Relaxed structures: Fdd2 Sr3As4(110) on C2/m Ga2O3(100)

1 cell of Sr3As4(110) on 4 of Ga2O3(100), with [001] along [010]; the film is strained by +1.6% and −0.2% in the plane and −0.2% along its normal. The learned potential PET-MAD placed the film on the substrate, for up to three pairs of terminations. DFT then relaxed up to 6 Å on each side of the interface, with the rest of the substrate held and the rest of the film rigid, and the same atoms of each slab alone.

The interface (32 As, 64 Ga, 96 O and 24 Sr atoms), relaxed in r2SCAN+rVV10:
216
Lattice="6.0793 0 0 0 11.6139 0 0 0 60.48" pbc="T T F"
O 1.518 1.219 7.165
O 4.557 1.219 7.165
O 1.52 4.522 7.184
O 4.559 4.522 7.184
O 1.518 7.026 7.165
O 4.557 7.026 7.165
O 1.52 10.329 7.184
O 4.559 10.329 7.184
Ga 3.038 5.777 7.442
Ga 6.077 5.777 7.442
Ga 3.038 11.584 7.442
Ga 6.077 11.584 7.442
Ga 1.519 2.866 8.043
Ga 4.559 2.866 8.043
Ga 1.519 8.673 8.043
Ga 4.559 8.673 8.043
O -0.001 2.855 9.105
O 3.039 2.855 9.105
O -0.001 8.661 9.105
O 3.039 8.661 9.105
O 0 5.8 9.333
O 3.04 5.8 9.333
O 0 11.607 9.333
O 3.04 11.607 9.333
Ga 1.52 5.769 10.347
Ga 4.559 5.769 10.347
Ga 1.52 11.575 10.347
Ga 4.559 11.575 10.347
Ga 3.038 2.958 11.053
Ga 6.077 2.958 11.053
Ga 3.038 8.765 11.053
Ga 6.077 8.765 11.053
O 1.518 4.153 11.188
O 4.558 4.153 11.188
O 1.518 9.96 11.188
O 4.558 9.96 11.188
O 1.519 1.573 11.258
O 4.559 1.573 11.258
O 1.519 7.38 11.258
O 4.559 7.38 11.258
O 0 2.749 13.077
O 3.04 2.749 13.077
O 0 8.556 13.077
O 3.04 8.556 13.077
O 0 0.141 13.165
O 3.04 0.141 13.165
Ga 1.52 1.353 13.245
Ga 4.559 1.353 13.245
O 0 5.948 13.165
O 3.04 5.948 13.165
Ga 1.52 7.16 13.245
Ga 4.559 7.16 13.245
Ga 0 4.341 14.053
Ga 3.04 4.341 14.053
Ga 0 10.148 14.053
Ga 3.04 10.148 14.053
O 1.52 4.299 15.091
O 4.559 4.299 15.091
O 1.52 10.106 15.091
O 4.559 10.106 15.091
O 1.52 1.485 15.175
O 4.559 1.485 15.175
O 1.52 7.292 15.175
O 4.559 7.292 15.175
Ga 0 1.442 16.214
Ga 3.04 1.442 16.214
Ga 0 7.249 16.214
Ga 3.04 7.249 16.214
Ga 1.52 4.431 17.022
Ga 4.559 4.431 17.022
Ga 1.52 10.237 17.022
Ga 4.559 10.237 17.022
O 0 5.643 17.102
O 3.04 5.643 17.102
O 0 11.45 17.102
O 3.04 11.45 17.102
O 0 3.035 17.19
O 3.04 3.035 17.19
O 0 8.842 17.19
O 3.04 8.842 17.19
O 1.52 4.206 19.018
O 4.559 4.206 19.018
O 1.52 10.013 19.018
O 4.559 10.013 19.018
O 1.52 1.599 19.106
O 4.559 1.599 19.106
O 1.52 7.406 19.106
O 4.559 7.406 19.106
Ga 0 2.811 19.186
Ga 3.04 2.811 19.186
Ga 0 8.618 19.186
Ga 3.04 8.618 19.186
Ga 1.52 5.799 19.994
Ga 4.559 5.799 19.994
Ga 1.52 11.606 19.994
Ga 4.559 11.606 19.994
O 0 5.756 21.033
O 3.04 5.756 21.033
O 0 11.563 21.033
O 3.04 11.563 21.033
O 0 2.942 21.117
O 3.04 2.942 21.117
O 0 8.749 21.117
O 3.04 8.749 21.117
Ga 1.52 2.9 22.155
Ga 4.559 2.9 22.155
Ga 1.52 8.707 22.155
Ga 4.559 8.707 22.155
Ga 0 0.081 22.963
Ga 3.04 0.081 22.963
O 1.52 1.293 23.043
O 4.559 1.293 23.043
Ga 0 5.888 22.963
Ga 3.04 5.888 22.963
O 1.52 7.1 23.043
O 4.559 7.1 23.043
O 1.52 4.492 23.131
O 4.559 4.492 23.131
O 1.52 10.299 23.131
O 4.559 10.299 23.131
O 0.006 5.667 24.954
O 3.035 5.668 24.955
O 0.002 8.862 25.037
O 3.031 8.862 24.999
O 0.014 11.47 24.97
O 3.029 11.464 24.954
O 0.015 3.057 25.055
O 3.034 3.062 25.062
Ga 1.521 4.271 25.133
Ga 4.566 4.255 25.118
Ga 1.52 10.073 25.122
Ga 4.554 10.067 25.108
Ga 3.017 1.441 25.925
Ga 0.042 1.454 25.949
Ga 0.005 7.255 25.914
Ga 3.029 7.272 25.891
O 4.56 1.384 26.896
O 4.548 7.263 26.934
O 1.54 1.409 27.02
O 4.575 4.453 27.029
O 1.527 7.255 26.96
O 4.531 10.118 27.03
O 1.516 4.409 27.077
O 1.531 10.143 27.071
Ga 6.053 10.145 28.039
Ga 3.064 4.374 28.051
Ga 6.065 4.365 28.123
Ga 3.05 10.161 28.123
Ga 4.579 1.419 28.786
Ga 4.558 7.252 28.826
O 6.014 2.702 28.895
Ga 1.51 7.257 28.884
O 3.1 0.149 29.046
Ga 1.569 1.488 29.021
O 6.068 6.026 29
O 5.997 0.04 29.095
O 3.155 2.819 29.051
O 3.037 5.938 29.144
O 3.043 8.529 29.094
O 6.076 8.595 29.131
Sr 0.77 10.302 31.307
As 1.181 1.678 31.381
Sr 2.797 4.317 31.441
As 1.31 7.131 32.265
As 5.866 5.211 32.498
As 3.168 1.271 32.665
Sr 4.394 7.712 33.594
Sr 5.898 2.153 33.831
As 1.379 8.646 34.314
As 5.731 10.441 34.251
As 2.945 2.979 34.502
Sr 1.237 5.584 35.334
Sr 2.706 11.365 35.377
As 1.363 2.57 36.411
As 4.346 6.363 36.407
Sr 4.291 3.328 37.3
Sr 5.81 9.118 37.269
As 4.461 0.247 38.182
As 5.976 5.988 38.236
As 2.824 9.998 38.231
Sr 1.417 1.011 39.189
Sr 2.938 6.819 39.191
As 2.822 3.641 40.149
As 5.976 7.653 40.147
As 4.461 1.781 40.203
Sr 5.811 4.523 41.115
Sr 4.294 10.31 41.078
As 4.343 7.276 41.977
As 1.306 11.109 42.113
Sr 2.77 2.25 42.974
Sr 1.252 8.074 43.006
As 5.864 3.13 43.936
As 1.422 4.993 43.888
As 2.937 10.734 43.941
Sr 4.457 5.757 44.895
Sr 5.977 11.565 44.897
As 2.936 0.785 45.852
As 1.421 6.527 45.908
As 5.862 8.386 45.855
Sr 1.254 3.441 46.784
Sr 2.771 9.268 46.82
As 1.304 0.408 47.682
As 4.346 4.24 47.818
Sr 4.279 1.215 48.712
Sr 5.81 6.96 48.662
As 6.018 3.853 49.609
As 4.48 9.731 49.617
As 2.756 7.913 49.766
Sr 1.417 10.643 50.448
Sr 2.994 4.64 50.624
As 0.095 5.513 51.528
As 2.895 1.479 51.621
As 4.418 11.136 51.736
Sr 4.366 7.974 52.334
Sr 5.793 2.435 52.447
As 4.551 5.118 53.303

The strained slab of Fdd2 Sr3As4(110) alone (32 As and 24 Sr atoms), relaxed in r2SCAN+rVV10:
56
Lattice="6.0793 0 0 0 11.6139 0 0 0 35.84" pbc="T T F"
As 1.511 1.643 6.669
Sr 2.774 4.316 7.511
Sr 1.339 10.416 7.619
As 1.389 7.234 8.224
As 5.963 5.275 8.321
As 3.156 1.26 8.405
Sr 6.069 2.126 9.359
Sr 4.492 7.734 9.495
As 5.829 10.464 10.197
As 1.468 8.649 10.344
As 2.98 2.89 10.369
Sr 1.276 5.538 11.232
Sr 2.796 11.437 11.294
As 1.311 2.549 12.209
As 4.375 6.35 12.275
Sr 5.84 9.105 13.137
Sr 4.321 3.315 13.168
As 4.491 0.234 14.051
As 6.006 5.975 14.104
As 2.854 9.985 14.099
Sr 1.447 0.998 15.057
Sr 2.967 6.806 15.059
As 2.852 3.628 16.017
As 6.006 7.64 16.015
As 4.49 1.768 16.071
Sr 4.323 10.296 16.947
Sr 5.841 4.51 16.983
As 4.373 7.263 17.845
As 1.336 11.095 17.981
Sr 2.8 2.237 18.842
Sr 1.281 8.061 18.874
As 5.893 3.117 19.804
As 1.451 4.98 19.756
As 2.966 10.721 19.809
Sr 4.487 5.744 20.763
Sr 6.007 11.552 20.765
As 2.966 0.772 21.72
As 5.892 8.373 21.723
As 1.451 6.514 21.776
Sr 1.284 3.428 22.652
Sr 2.801 9.255 22.688
As 1.333 0.395 23.55
As 4.375 4.227 23.686
Sr 5.84 6.947 24.53
Sr 4.309 1.202 24.58
As 6.048 3.84 25.477
As 4.51 9.718 25.485
As 2.786 7.9 25.634
Sr 1.446 10.63 26.316
Sr 3.024 4.627 26.492
As 0.124 5.5 27.396
As 2.925 1.466 27.489
As 4.448 11.123 27.604
Sr 4.395 7.961 28.202
Sr 5.823 2.422 28.315
As 4.58 5.105 29.171
